Relaxed structures: Fm-3m Al(100) on P6/mmm TiB2(10-11)

8 cells of Al(100) on 5 of TiB2(10-11), with [03-1] along [1-10-1]; the film is strained by +1.5% and −2.2% in the plane and +0.6% along its normal. The learned potential PET-MAD placed the film on the substrate, for up to three pairs of terminations. DFT then relaxed up to 6 Å on each side of the interface, with the rest of the substrate held and the rest of the film rigid, and the same atoms of each slab alone.

The interface (Al48B60Ti30), relaxed in r2SCAN+rVV10:
138
Lattice="-4.5396 -4.151 0 6.0529 -8.302 0 0 0 35.84" pbc="T T F"
B 1.515 -10.687 6.627
B 0.002 -6.536 6.627
B 3.028 -6.536 6.627
B -1.511 -2.385 6.627
B 1.515 -2.384 6.627
Ti -1.513 -8.226 6.929
Ti 1.514 -8.226 6.929
Ti 4.54 -8.226 6.929
Ti -3.026 -4.075 6.929
Ti 0.001 -4.075 6.929
B 0.002 -10.06 7.089
B 3.028 -10.06 7.089
B -1.511 -5.909 7.089
B 1.515 -5.909 7.089
B 0.002 -1.758 7.089
B 0.001 -8.973 8.568
B 3.027 -8.973 8.568
B -1.513 -4.822 8.568
B 1.514 -4.822 8.568
B 0.001 -0.671 8.568
Ti 1.514 -10.766 8.933
Ti 0 -6.615 8.933
Ti 3.027 -6.615 8.933
Ti -1.513 -2.464 8.933
Ti 1.514 -2.464 8.933
B 1.513 -8.413 9.238
B 4.539 -8.413 9.238
B -3.027 -4.262 9.238
B 0 -4.262 9.238
B 3.026 -4.262 9.238
B -1.513 -7.32 10.611
B 1.513 -7.32 10.611
B 4.54 -7.32 10.611
B -3.026 -3.169 10.611
B 0 -3.169 10.611
Ti 0 -9.116 10.935
Ti 3.026 -9.116 10.935
Ti -1.513 -4.965 10.935
Ti 1.513 -4.965 10.935
Ti 0 -0.814 10.935
B 1.513 -10.915 11.273
B 0 -6.764 11.273
B 3.026 -6.764 11.273
B -1.513 -2.613 11.273
B 1.513 -2.613 11.273
B 1.513 -9.812 12.628
B -3.026 -5.661 12.628
B 0 -5.661 12.628
B 3.026 -5.661 12.628
B -1.513 -1.51 12.628
Ti -1.515 -7.46 12.967
Ti 1.513 -7.46 12.967
Ti 4.54 -7.461 12.968
Ti -3.027 -3.307 12.968
Ti 0.001 -3.309 12.967
B 0.001 -9.255 13.297
B 3.027 -9.254 13.296
B -1.512 -5.102 13.296
B 1.513 -5.104 13.298
B 0.001 -0.952 13.299
B 1.516 -12.309 14.667
B -0.002 -8.16 14.661
B 3.023 -8.161 14.664
B -1.516 -4.005 14.661
B 1.511 -4.012 14.666
Ti 1.514 -9.954 15.004
Ti -3.029 -5.803 15
Ti -0.001 -5.807 15.011
Ti 3.016 -5.809 15.007
Ti -1.516 -1.653 15.01
B -1.518 -7.599 15.324
B 1.508 -7.598 15.337
B 4.543 -7.597 15.322
B -3.028 -3.44 15.343
B 0.002 -3.447 15.327
B -1.513 -6.504 16.708
B 4.548 -6.495 16.691
B 0.007 -2.344 16.707
B 3.027 -10.67 16.789
B 1.504 -6.53 16.776
Ti -0.019 -8.313 16.963
Ti 3.039 -8.295 16.976
Ti 6.04 -8.3 17.008
Ti 1.5 -4.152 17.021
Ti -1.495 -4.146 16.957
B 3.043 -5.957 17.321
B -2.999 -5.911 17.314
B 1.516 -10.053 17.355
B -0.012 -5.953 17.381
B -1.496 -1.795 17.355
Al 4.732 -6.705 18.949
Al -1.436 -7.06 18.97
Al 0.314 -2.19 19.005
Al 1.445 -8.383 19.223
Al -2.957 -3.686 19.182
Al 4.033 -9.256 19.317
Al 2.324 -5.582 19.295
Al -0.24 -4.719 19.293
Al 2.196 -10.136 21.183
Al -0.426 -9.047 21.164
Al 3.182 -7.489 21.236
Al 0.53 -6.497 21.195
Al -2.171 -5.455 21.169
Al 1.478 -3.841 21.222
Al -1.187 -2.846 21.23
Al -0.23 -0.242 21.166
Al 0.413 -10.867 23.16
Al 4.007 -9.314 23.173
Al 1.373 -8.298 23.187
Al -1.275 -7.239 23.176
Al 2.303 -5.673 23.178
Al -0.34 -4.658 23.167
Al -2.983 -3.622 23.195
Al 0.594 -2.043 23.174
Al 2.216 -10.097 25.158
Al -0.432 -9.059 25.158
Al 3.162 -7.502 25.158
Al 0.514 -6.464 25.158
Al -2.134 -5.427 25.158
Al 1.46 -3.87 25.158
Al -1.189 -2.832 25.158
Al -0.243 -0.238 25.158
Al 0.419 -10.875 27.178
Al 4.013 -9.318 27.178
Al 1.365 -8.28 27.178
Al -1.283 -7.243 27.178
Al 2.311 -5.686 27.178
Al -0.338 -4.648 27.178
Al -2.986 -3.611 27.178
Al 0.608 -2.054 27.178
Al 2.217 -10.098 29.215
Al -0.431 -9.06 29.215
Al 3.163 -7.503 29.215
Al 0.514 -6.465 29.215
Al -2.134 -5.428 29.215
Al 1.46 -3.871 29.215
Al -1.188 -2.833 29.215
Al -0.242 -0.239 29.215

The strained slab of Fm-3m Al(100) alone (Al48), relaxed in r2SCAN+rVV10:
48
Lattice="-4.5396 -4.151 0 6.0529 -8.302 0 0 0 24" pbc="T T F"
Al 0.423 -10.884 7.027
Al 4.017 -9.327 7.027
Al 1.369 -8.29 7.027
Al -1.28 -7.252 7.027
Al 2.314 -5.695 7.027
Al -0.334 -4.657 7.027
Al -2.982 -3.62 7.027
Al 0.612 -2.063 7.027
Al 2.22 -10.106 9.055
Al -0.428 -9.068 9.055
Al 3.166 -7.511 9.055
Al 0.517 -6.473 9.055
Al -2.131 -5.436 9.055
Al 1.463 -3.879 9.055
Al -1.185 -2.841 9.055
Al -0.239 -0.247 9.055
Al 0.423 -10.884 11.027
Al 4.017 -9.327 11.027
Al 1.368 -8.29 11.027
Al -1.28 -7.252 11.027
Al 2.314 -5.695 11.027
Al -0.334 -4.657 11.027
Al -2.982 -3.62 11.027
Al 0.612 -2.063 11.027
Al 2.219 -10.106 13.012
Al -0.429 -9.068 13.012
Al 3.165 -7.511 13.012
Al 0.517 -6.473 13.012
Al -2.131 -5.436 13.012
Al 1.463 -3.879 13.012
Al -1.185 -2.841 13.012
Al -0.24 -0.247 13.012
Al 0.422 -10.884 15.032
Al 4.016 -9.327 15.032
Al 1.368 -8.29 15.032
Al -1.28 -7.252 15.032
Al 2.314 -5.695 15.032
Al -0.334 -4.657 15.032
Al -2.982 -3.62 15.032
Al 0.612 -2.063 15.032
Al 2.22 -10.107 17.069
Al -0.428 -9.069 17.069
Al 3.166 -7.512 17.069
Al 0.518 -6.474 17.069
Al -2.13 -5.437 17.069
Al 1.464 -3.88 17.069
Al -1.185 -2.842 17.069
Al -0.239 -0.248 17.069
